Relaxed structures from a DFT study of Mo on Ni's site at the 1/2⟨110⟩ edge dislocation in Ni (Fm-3m)

They can include metastable forms and reference structures, such as a clean host or a free molecule. Learned potentials proposed many of the starting structures, and made any amorphous part.

The defect in the perfect supercell (MoNi287, net moment 180.7 μB), relaxed in RPBE with the first 48 atoms held:
288
Lattice="20.1097 0 0 10.0548 18.4719 0 0 0 8.7077" pbc="T T T"
Ni 5.027 6.157 0
Ni 7.541 6.157 0
Ni 10.055 6.157 0
Ni 12.569 6.157 0
Ni 8.798 2.052 0.726
Ni 16.339 8.21 0.726
Ni 18.853 8.21 0.726
Ni 21.367 8.21 0.726
Ni 18.853 14.367 0.726
Ni 7.541 4.105 1.451
Ni 10.055 4.105 1.451
Ni 17.596 10.262 1.451
Ni 20.11 10.262 1.451
Ni 8.798 0 2.177
Ni 6.284 6.157 2.177
Ni 8.798 6.157 2.177
Ni 11.312 6.157 2.177
Ni 18.853 12.315 2.177
Ni 15.082 8.21 2.903
Ni 17.596 8.21 2.903
Ni 20.11 8.21 2.903
Ni 22.623 8.21 2.903
Ni 8.798 4.105 3.628
Ni 18.853 10.262 3.628
Ni 5.027 6.157 4.354
Ni 7.541 6.157 4.354
Ni 10.055 6.157 4.354
Ni 12.569 6.157 4.354
Ni 8.798 2.052 5.08
Ni 16.339 8.21 5.08
Ni 18.853 8.21 5.08
Ni 21.367 8.21 5.08
Ni 18.853 14.367 5.08
Ni 7.541 4.105 5.805
Ni 10.055 4.105 5.805
Ni 17.596 10.262 5.805
Ni 20.11 10.262 5.805
Ni 8.798 0 6.531
Ni 6.284 6.157 6.531
Ni 8.798 6.157 6.531
Ni 11.312 6.157 6.531
Ni 18.853 12.315 6.531
Ni 15.082 8.21 7.257
Ni 17.596 8.21 7.257
Ni 20.11 8.21 7.257
Ni 22.623 8.21 7.257
Ni 8.798 4.105 7.982
Ni 18.853 10.262 7.982
Ni 0.011 0.018 0.003
Ni 2.522 0.004 0.001
Ni 5.032 0.001 0.002
Ni 7.543 0.001 0.001
Ni 10.053 0.001 0.001
Ni 12.564 0.002 0.001
Ni 15.074 0.005 0
Ni 17.585 0.018 0.003
Ni 15.082 6.16 -0.001
Ni 22.624 6.16 -0.001
Ni 7.54 12.306 0.003
Ni 10.056 12.305 0.003
Ni 12.569 12.313 0
Ni 15.083 12.314 -0.001
Ni 17.596 12.314 0
Ni 20.109 12.314 0
Ni 22.622 12.314 -0.001
Ni 25.137 12.313 0
Ni 1.269 2.073 0.73
Ni 3.774 2.055 0.727
Ni 6.286 2.053 0.726
Ni 11.31 2.053 0.726
Ni 13.822 2.055 0.726
Ni 16.327 2.073 0.73
Ni 18.853 2.062 0.723
Ni 6.284 8.208 0.727
Ni 8.798 8.208 0.727
Ni 11.312 8.208 0.727
Ni 13.825 8.211 0.726
Ni 23.881 8.21 0.726
Ni 8.797 14.35 0.74
Ni 11.316 14.363 0.729
Ni 13.828 14.367 0.724
Ni 16.341 14.367 0.725
Ni 21.365 14.367 0.725
Ni 23.877 14.367 0.724
Ni 26.388 14.363 0.729
Ni 17.595 4.11 1.448
Ni 20.111 4.11 1.449
Ni 12.581 16.421 1.448
Ni 25.124 16.421 1.448
Ni 2.518 4.112 1.453
Ni 5.029 4.106 1.452
Ni 12.567 4.106 1.452
Ni 15.077 4.113 1.453
Ni 7.541 10.258 1.454
Ni 10.055 10.258 1.454
Ni 12.569 10.262 1.452
Ni 15.083 10.262 1.451
Ni 22.623 10.262 1.451
Ni 25.137 10.262 1.452
Ni 10.065 16.421 1.466
Ni 15.088 16.42 1.451
Ni 17.598 16.419 1.452
Ni 20.108 16.42 1.452
Ni 22.617 16.42 1.451
Ni 27.639 16.421 1.465
Ni 1.264 0.005 2.177
Ni 3.775 0.001 2.178
Ni 6.286 0.001 2.178
Ni 11.309 0.001 2.178
Ni 13.82 0.002 2.178
Ni 16.331 0.005 2.177
Ni 18.852 0.006 2.176
Ni 3.771 6.158 2.177
Ni 13.825 6.158 2.177
Ni 16.339 6.16 2.177
Ni 18.853 6.16 2.176
Ni 21.367 6.16 2.177
Ni 8.798 12.295 2.193
Ni 11.311 12.314 2.179
Ni 13.826 12.314 2.176
Ni 16.34 12.314 2.176
Ni 21.366 12.314 2.176
Ni 23.88 12.315 2.176
Ni 26.395 12.314 2.179
Ni 2.517 2.055 2.904
Ni 5.029 2.053 2.904
Ni 7.542 2.053 2.903
Ni 10.054 2.053 2.903
Ni 12.567 2.054 2.904
Ni 15.079 2.055 2.903
Ni 17.594 2.056 2.897
Ni 20.111 2.055 2.897
Ni 5.027 8.21 2.903
Ni 7.54 8.207 2.904
Ni 10.055 8.207 2.904
Ni 12.568 8.21 2.903
Ni 10.057 14.365 2.911
Ni 12.572 14.367 2.902
Ni 15.085 14.366 2.902
Ni 17.597 14.367 2.902
Ni 20.109 14.367 2.902
Ni 22.621 14.367 2.901
Ni 25.134 14.367 2.901
Ni 27.648 14.365 2.911
Ni 3.772 4.106 3.629
Ni 6.285 4.105 3.629
Ni 11.311 4.105 3.629
Ni 13.824 4.106 3.629
Ni 16.339 4.106 3.627
Ni 18.853 4.113 3.621
Ni 21.367 4.106 3.627
Ni 6.284 10.261 3.63
Ni 8.798 10.254 3.635
Ni 11.312 10.261 3.63
Ni 13.827 10.261 3.627
Ni 16.34 10.262 3.628
Ni 21.366 10.262 3.628
Ni 23.879 10.261 3.627
Ni 11.337 16.419 3.628
Ni 13.833 16.419 3.628
Ni 16.342 16.42 3.628
Ni 18.853 16.419 3.628
Ni 21.363 16.419 3.628
Ni 23.873 16.42 3.628
Ni 26.369 16.42 3.628
Ni 28.907 16.419 3.628
Ni 0.002 0.002 4.345
Ni 17.593 0.003 4.345
Ni 2.517 0 4.355
Ni 5.03 0 4.355
Ni 7.542 0 4.354
Ni 10.054 0 4.354
Ni 12.566 0.001 4.355
Ni 15.079 0 4.354
Ni 15.082 6.157 4.354
Ni 17.596 6.16 4.353
Ni 20.11 6.16 4.353
Ni 22.623 6.157 4.354
Ni 7.54 12.312 4.359
Ni 10.056 12.312 4.36
Ni 12.572 12.312 4.353
Ni 15.084 12.313 4.353
Ni 17.597 12.314 4.354
Ni 20.109 12.314 4.354
Ni 22.622 12.314 4.353
Ni 25.134 12.312 4.353
Ni 1.256 2.053 5.077
Ni 3.771 2.053 5.08
Ni 6.285 2.053 5.08
Ni 11.311 2.053 5.08
Ni 13.825 2.053 5.08
Ni 16.34 2.053 5.077
Ni 18.853 2.072 5.063
Ni 6.284 8.207 5.08
Ni 8.798 8.207 5.081
Ni 11.312 8.207 5.08
Ni 13.826 8.209 5.08
Ni 23.88 8.209 5.08
Ni 8.798 14.361 5.08
Ni 11.319 14.362 5.079
Ni 13.83 14.365 5.078
Ni 16.341 14.366 5.078
Ni 21.364 14.366 5.078
Ni 23.875 14.366 5.078
Ni 26.387 14.363 5.079
Ni 2.514 4.105 5.804
Ni 5.028 4.105 5.806
Ni 12.568 4.105 5.806
Ni 15.082 4.105 5.804
Ni 17.595 4.109 5.802
Ni 20.11 4.109 5.803
Ni 7.54 10.257 5.808
Ni 10.056 10.257 5.808
Ni 12.573 10.254 5.803
Ni 15.084 10.261 5.805
Ni 22.622 10.261 5.805
Ni 25.132 10.254 5.803
Ni 10.067 16.418 5.79
Ni 12.581 16.417 5.808
Ni 15.089 16.419 5.805
Ni 17.598 16.419 5.804
Ni 20.108 16.419 5.804
Ni 22.617 16.419 5.805
Ni 25.125 16.418 5.808
Ni 27.64 16.419 5.79
Ni 1.262 0.004 6.527
Ni 3.774 0 6.532
Ni 6.286 0 6.532
Ni 11.31 0 6.532
Ni 13.822 0 6.532
Ni 16.334 0.004 6.527
Ni 18.852 0.017 6.516
Ni 3.77 6.157 6.531
Ni 13.826 6.156 6.53
Ni 16.339 6.159 6.53
Ni 18.853 6.159 6.53
Ni 21.367 6.159 6.53
Ni 8.798 12.305 6.533
Ni 11.324 12.294 6.526
Ni 13.829 12.312 6.53
Ni 16.341 12.314 6.53
Ni 21.365 12.314 6.53
Ni 23.877 12.312 6.53
Ni 26.381 12.294 6.526
Ni 2.514 2.053 7.257
Ni 5.028 2.053 7.257
Ni 7.542 2.053 7.257
Ni 10.054 2.053 7.257
Ni 12.568 2.053 7.257
Ni 15.082 2.054 7.256
Ni 17.595 2.062 7.253
Ni 20.111 2.061 7.253
Ni 5.027 8.207 7.257
Ni 7.541 8.207 7.258
Ni 10.055 8.207 7.258
Ni 12.569 8.207 7.257
Ni 10.066 14.349 7.254
Ni 27.64 14.35 7.253
Ni 12.577 14.362 7.256
Ni 15.087 14.365 7.255
Ni 17.598 14.366 7.256
Ni 20.108 14.366 7.256
Ni 22.619 14.366 7.255
Ni 25.129 14.363 7.256
Ni 3.771 4.105 7.982
Ni 6.285 4.105 7.982
Ni 11.311 4.105 7.982
Ni 13.825 4.106 7.982
Ni 16.338 4.11 7.981
Ni 18.853 4.11 7.98
Ni 21.368 4.109 7.981
Ni 6.283 10.258 7.984
Ni 8.798 10.257 7.984
Ni 11.313 10.258 7.984
Ni 13.826 10.261 7.982
Ni 16.34 10.262 7.982
Ni 21.366 10.262 7.982
Ni 23.88 10.261 7.982
Ni 11.332 16.419 7.982
Ni 13.85 16.419 7.982
Ni 16.349 16.419 7.982
Ni 18.853 16.419 7.982
Ni 21.356 16.42 7.982
Ni 23.855 16.42 7.982
Ni 26.372 16.42 7.982
Mo 28.908 16.419 7.982
Ni 17.596 6.16 8.707
Ni 20.11 6.16 8.707
